Relaxed structures: MgTiO3

The amount of Mn in MgTiO3 was varied, by putting it in place of one Ti atom in cells of 40 and 20 atoms. In each cell the atoms and the lattice relaxed.

Mn substituting for Ti in MgTiO3 (R3c), 12.5% Mn, spin-polarized, relaxed in HSE06:
{"group": "R3", "cell": {"a": 10.095, "c": 13.627}, "sites": [["Mg", "3a", 0, 0, 0.5001], ["Mg", "3a", 0, 0, 0.9998], ["Mg", "9b", 0.003, 0.5016, 0.4992], ["Mg", "9b", 0.1675, 0.3359, 0.3348], ["Mn", "3a", 0, 0, 0.793], ["O", "9b", 0.0213, 0.1731, 0.225], ["O", "9b", 0.0224, 0.8532, 0.7265], ["O", "9b", 0.0227, 0.6735, 0.2263], ["O", "9b", 0.0231, 0.3511, 0.7238], ["O", "9b", 0.1503, 0.4775, 0.2246], ["O", "9b", 0.1506, 0.6742, 0.7251], ["O", "9b", 0.1589, 0.0179, 0.8891], ["O", "9b", 0.1603, 0.1455, 0.3924], ["Ti", "3a", 0, 0, 0.285], ["Ti", "9b", 0.0002, 0.5004, 0.7855], ["Ti", "9b", 0.0022, 0.5015, 0.2859]]}

Mn substituting for Ti in MgTiO3 (R3c), 12.5% Mn, spin-polarized, relaxed in PBEsol:
{"group": "R3", "cell": {"a": 10.113, "c": 13.621}, "sites": [["Mg", "3a", 0, 0, 0.5005], ["Mg", "3a", 0, 0, 0.9998], ["Mg", "9b", 0.0032, 0.5015, 0.4996], ["Mg", "9b", 0.1674, 0.3358, 0.3351], ["Mn", "3a", 0, 0, 0.7928], ["O", "9b", 0.0214, 0.1734, 0.225], ["O", "9b", 0.0226, 0.8536, 0.7262], ["O", "9b", 0.0226, 0.6739, 0.2261], ["O", "9b", 0.0233, 0.3511, 0.7237], ["O", "9b", 0.1507, 0.4772, 0.2245], ["O", "9b", 0.1507, 0.6746, 0.725], ["O", "9b", 0.159, 0.0185, 0.8887], ["O", "9b", 0.1599, 0.1453, 0.3923], ["Ti", "3a", 0, 0, 0.2852], ["Ti", "9b", 0.0002, 0.5006, 0.7858], ["Ti", "9b", 0.0022, 0.5015, 0.2862]]}

Mn substituting for Ti in MgTiO3 (R3c), 12.5% Mn, spin-polarized, relaxed in r2SCAN:
{"group": "R3", "cell": {"a": 10.112, "c": 13.67}, "sites": [["Mg", "3a", 0, 0, 0.4995], ["Mg", "3a", 0, 0, 0.9992], ["Mg", "9b", 0.003, 0.5015, 0.4987], ["Mg", "9b", 0.1674, 0.3358, 0.3342], ["Mn", "3a", 0, 0, 0.7928], ["O", "9b", 0.0205, 0.1735, 0.2253], ["O", "9b", 0.0216, 0.8522, 0.7267], ["O", "9b", 0.0218, 0.6739, 0.2265], ["O", "9b", 0.0222, 0.3499, 0.7241], ["O", "9b", 0.1517, 0.4783, 0.2248], ["O", "9b", 0.1518, 0.6746, 0.7253], ["O", "9b", 0.1587, 0.0169, 0.8894], ["O", "9b", 0.1599, 0.1463, 0.3926], ["Ti", "3a", 0, 0, 0.2849], ["Ti", "9b", 0.0002, 0.5005, 0.7854], ["Ti", "9b", 0.0023, 0.5016, 0.2858]]}

Mn substituting for Ti in MgTiO3 (R3c), 12.5% Mn, spin-polarized, relaxed in r2SCAN+rVV10:
{"group": "R3", "cell": {"a": 10.093, "c": 13.623}, "sites": [["Mg", "3a", 0, 0, 0.4997], ["Mg", "3a", 0, 0, 0.9993], ["Mg", "9b", 0.003, 0.5015, 0.4989], ["Mg", "9b", 0.1674, 0.3358, 0.3343], ["Mn", "3a", 0, 0, 0.7929], ["O", "9b", 0.0204, 0.1737, 0.2252], ["O", "9b", 0.0216, 0.852, 0.7265], ["O", "9b", 0.0216, 0.6742, 0.2264], ["O", "9b", 0.0222, 0.3497, 0.724], ["O", "9b", 0.152, 0.4783, 0.2247], ["O", "9b", 0.1521, 0.6748, 0.7252], ["O", "9b", 0.1585, 0.0168, 0.8892], ["O", "9b", 0.1597, 0.1463, 0.3925], ["Ti", "3a", 0, 0, 0.2851], ["Ti", "9b", 0.0002, 0.5005, 0.7856], ["Ti", "9b", 0.0024, 0.5016, 0.2861]]}

Mn substituting for Ti in MgTiO3 (R3c), 25% Mn, spin-polarized, relaxed in HSE06:
20
Lattice="2.5166 4.3589 0 2.5166 -4.3589 0 -2.5166 1.453 -9.042" pbc="T T T"
Mg 2.517 1.453 -8.986
O 1.55 -0.181 -8.231
O -0.618 1.433 -8.231
O 1.585 3.107 -8.231
Mn 0 2.906 -7.338
Mg 0 0 -6.821
O 1.004 -1.599 -6.026
O 0.883 1.669 -6.026
O 0.63 4.289 -6.026
Ti 2.517 1.453 -5.179
Mg 2.517 -1.453 -4.517
O 1.528 -3.049 -3.748
O 1.629 0.201 -3.748
O 1.876 2.848 -3.748
Ti 0 0 -2.894
Mg 2.517 1.453 -2.238
O 0.89 -1.25 -1.47
O 3.505 -0.146 -1.47
O 0.638 1.396 -1.47
Ti 2.517 -1.453 -0.626

Mn substituting for Ti in MgTiO3 (R3c), 25% Mn, spin-polarized, relaxed in PBEsol:
20
Lattice="2.5214 4.3672 0 2.5214 -4.3672 0 -2.5214 1.4557 -9.0358" pbc="T T T"
Mg 2.521 1.456 -8.977
O 1.551 -0.185 -8.228
O -0.615 1.436 -8.228
O 1.586 3.116 -8.228
Mn 0 2.911 -7.333
Mg 0 0 -6.808
O 1.008 -1.604 -6.028
O 0.885 1.675 -6.028
O 0.629 4.296 -6.028
Ti 2.521 1.456 -5.173
Mg 2.521 -1.456 -4.514
O 1.529 -3.054 -3.747
O 1.634 0.202 -3.747
O 1.88 2.851 -3.747
Ti 0 0 -2.889
Mg 2.521 1.456 -2.232
O 0.889 -1.252 -1.468
O 3.515 -0.144 -1.468
O 0.639 1.395 -1.468
Ti 2.521 -1.456 -0.618

Mn substituting for Ti in MgTiO3 (R3c), 25% Mn, spin-polarized, relaxed in r2SCAN:
20
Lattice="2.5212 4.3669 0 2.5212 -4.3669 0 -2.5212 1.4556 -9.0712" pbc="T T T"
Mg 2.521 1.456 -9.026
O 1.555 -0.172 -8.255
O -0.628 1.433 -8.255
O 1.595 3.107 -8.255
Mn 0 2.911 -7.365
Mg 0 0 -6.849
O 1.003 -1.592 -6.042
O 0.877 1.664 -6.042
O 0.641 4.294 -6.042
Ti 2.521 1.456 -5.197
Mg 0 2.911 -4.541
O 1.534 -3.044 -3.756
O 1.64 0.194 -3.756
O 1.869 2.85 -3.756
Ti 0 0 -2.905
Mg 2.521 1.456 -2.254
O 0.883 -1.26 -1.471
O 3.509 -0.135 -1.471
O 0.65 1.395 -1.471
Ti 2.521 -1.456 -0.628

Mn substituting for Ti in MgTiO3 (R3c), 25% Mn, spin-polarized, relaxed in r2SCAN+rVV10:
20
Lattice="2.5165 4.3587 0 2.5165 -4.3587 0 -2.5165 1.4529 -9.0405" pbc="T T T"
Mg 2.516 1.453 -8.993
O 1.552 -0.17 -8.229
O -0.628 1.429 -8.229
O 1.593 3.1 -8.229
Mn 0 2.906 -7.338
Mg 0 0 -6.823
O 1.002 -1.586 -6.024
O 0.873 1.661 -6.024
O 0.642 4.284 -6.024
Ti 2.516 1.453 -5.177
Mg 0 2.906 -4.524
O 1.53 -3.036 -3.746
O 1.639 0.193 -3.746
O 1.864 2.843 -3.746
Ti 0 0 -2.892
Mg 2.516 1.453 -2.244
O 0.879 -1.258 -1.467
O 3.504 -0.132 -1.467
O 0.65 1.391 -1.467
Ti 2.516 -1.453 -0.622
